Relaxed structures from a DFT study of a free-standing (111) film of 5 cation layers cut from cubic P-43m HfO2; at +1.5% biaxial strain, bare

They can include metastable forms, forms that only their symmetry keeps from distorting, and reference structures, such as a clean host or a free molecule. Many lattices were held, and may come from another functional. Learned potentials proposed many of the starting structures, and made any amorphous part.

A bulk crystal (HfO2), relaxed in r2SCAN+rVV10 with the lattice of the film's plane held:
{"group": "R3m", "cell": {"a": 7.268, "c": 8.617}, "sites": [["Hf", "3a", 0, 0, 0.0051], ["Hf", "9b", 0.1675, 0.3349, 0.3322], ["O", "3a", 0, 0, 0.2767], ["O", "3a", 0, 0, 0.7716], ["O", "9b", 0.0265, 0.5132, 0.7412], ["O", "9b", 0.038, 0.519, 0.2422]]}

A film (20 Hf and 40 O atoms), relaxed in r2SCAN+rVV10:
60
Lattice="7.2677 0 0 3.6339 6.294 0 0 0 27.8" pbc="T T F"
O 5.741 1.973 7.019
O 1.434 0.881 7.297
O 7.451 4.208 7.453
O 3.867 4.475 7.495
Hf 5.781 5.441 7.977
Hf 7.386 2.16 8.113
Hf 4.14 2.397 8.121
O 3.997 0.297 8.165
Hf 9.178 5.122 8.236
O 2.141 3.084 8.753
O 6.719 0.325 9.11
O 5.601 3.379 9.13
O 5.704 5.988 9.919
O 8.6 4.977 10.244
O 3.8 1.941 10.344
O 7.521 2.325 10.428
Hf 0.271 0.121 10.95
Hf 2.127 3.104 10.876
Hf 5.553 2.996 11.114
O 3.882 4.374 11.116
Hf 3.711 0.004 11.157
O 5.696 0.926 11.693
O 1.894 1.133 11.967
O 6.648 4.46 12.044
O 9.23 3.812 12.855
O 4.845 2.802 13.197
O 3.808 0.161 13.326
O 3.682 6.06 13.29
Hf 5.675 0.959 13.83
Hf 7.471 4.242 13.905
Hf 1.802 0.824 13.996
O 7.419 2.202 14.003
Hf 3.6 4.112 14.068
O 5.618 5.07 14.599
O 9.044 5.286 14.92
O 2.894 2.262 14.982
O 5.506 1.653 15.797
O 1.09 0.629 16.088
O 7.232 3.879 16.201
O 3.7 4.271 16.249
Hf 5.566 5.087 16.725
Hf 3.756 2.068 16.836
O 3.683 0.023 16.947
Hf 7.151 1.939 16.996
Hf 8.966 4.958 16.952
O 1.89 2.885 17.55
O 5.323 3.147 17.85
O 6.431 0.111 17.919
O 5.325 5.772 18.659
O 8.289 4.753 19.043
O 3.541 1.75 19.069
O 7.238 2.143 19.141
Hf 1.892 2.859 19.612
Hf 7.2 0.018 19.81
Hf 5.296 2.837 19.856
Hf 6.921 6.01 19.881
O 3.468 4.166 20.164
O 5.439 0.857 20.577
O 1.622 1.001 20.69
O 6.269 4.334 20.781

A film (20 Hf and 40 O atoms), relaxed in r2SCAN+rVV10 with its symmetry held:
60
Lattice="7.2677 0 0 3.6339 6.294 0 0 0 27.1" pbc="T T F"
O 1.662 0.96 6.996
O 5.606 0.96 6.996
O 3.634 4.375 6.996
O 7.268 4.196 7.163
Hf 7.268 2.056 7.764
Hf 5.414 5.266 7.764
Hf 9.121 5.266 7.764
Hf 3.634 2.098 7.868
O 3.634 0.155 8.45
O 1.951 3.069 8.45
O 5.316 3.069 8.45
O 0 0 8.666
O 7.268 2.305 9.836
O 5.63 5.142 9.836
O 8.906 5.142 9.836
O 3.634 2.098 10.07
Hf 5.466 3.156 10.596
Hf 9.069 3.156 10.596
Hf 7.268 6.276 10.596
Hf 0 0 10.677
O 1.685 0.973 11.262
O 5.583 0.973 11.262
O 3.634 4.349 11.262
O 7.268 4.196 11.503
O 3.634 0.236 12.709
O 2.021 3.029 12.709
O 5.246 3.029 12.709
O 0 0 12.995
Hf 1.833 1.058 13.476
Hf 5.435 1.058 13.476
Hf 3.634 4.177 13.476
Hf 7.268 4.196 13.536
O 7.268 2.26 14.126
O 5.591 5.164 14.126
O 8.945 5.164 14.126
O 3.634 2.098 14.405
O 1.624 0.938 15.586
O 5.644 0.938 15.586
O 3.634 4.419 15.586
O 7.268 4.196 15.859
Hf 7.268 2.075 16.345
Hf 5.431 5.257 16.345
Hf 9.105 5.257 16.345
Hf 3.634 2.098 16.44
O 3.634 0.153 17.029
O 1.949 3.071 17.029
O 5.319 3.071 17.029
O 0 0 17.269
O 7.268 2.312 18.408
O 5.636 5.138 18.408
O 8.899 5.138 18.408
O 3.634 2.098 18.691
Hf 5.489 3.169 19.168
Hf 9.047 3.169 19.168
Hf 7.268 6.25 19.168
Hf 0 0 19.291
O 1.707 0.986 19.892
O 5.56 0.986 19.892
O 3.634 4.323 19.892
O 7.268 4.196 20.104

A film (20 Hf and 40 O atoms), relaxed in r2SCAN+rVV10:
60
Lattice="7.2677 0 0 3.6339 6.294 0 0 0 27.6" pbc="T T F"
O 1.109 0.862 6.998
O 7.535 4.071 7.249
O 5.382 1.114 7.405
O 3.362 4.278 7.368
Hf 8.916 5.363 7.925
Hf 7.242 2.184 8.024
Hf 5.106 5.508 8.094
Hf 3.746 2.275 8.177
O 3.263 0.222 8.563
O 5.386 3.415 8.644
O 1.855 2.675 8.923
O 10.771 6.272 9.027
O 8.573 5.099 9.874
O 7.029 2.218 10.196
O 3.939 2.063 10.258
O 5.501 5.313 10.335
Hf 3.631 0.073 10.857
Hf 8.976 3.244 10.902
Hf 5.468 3.344 10.861
Hf 7.34 0.143 11.042
O 1.74 1.241 11.527
O 3.361 4.384 11.452
O 5.518 0.68 11.757
O 7.335 4.163 11.806
O 5.177 3.152 12.875
O 3.445 0.094 12.985
O 1.95 3.096 13.232
O 3.893 6.217 13.233
Hf 5.385 1.042 13.788
Hf 1.884 1.11 13.81
Hf 3.639 4.199 13.752
Hf 7.317 4.234 13.869
O 7.032 2.199 14.361
O 8.973 5.335 14.384
O 3.804 2.001 14.653
O 5.656 5.117 14.69
O 3.537 4.233 15.818
O 1.734 1.319 15.86
O 5.549 0.888 16.087
O 7.556 4.021 16.132
Hf 7.209 1.983 16.566
Hf 5.421 5.088 16.729
Hf 9.186 5.176 16.714
Hf 3.643 2.04 16.761
O 3.367 0.02 17.335
O 5.395 3.117 17.265
O 3.853 6.172 17.437
O 2.283 3.266 17.717
O 7.368 2.128 18.585
O 9.045 5.676 18.714
O 4.01 1.87 19.01
O 5.524 5.001 18.957
Hf 7.156 6.125 19.431
Hf 5.767 2.901 19.514
Hf 3.656 6.218 19.588
Hf 1.962 3.055 19.678
O 1.882 1.01 20.196
O 7.524 4.118 20.259
O 3.399 4.301 20.341
O 6.131 1.238 20.602
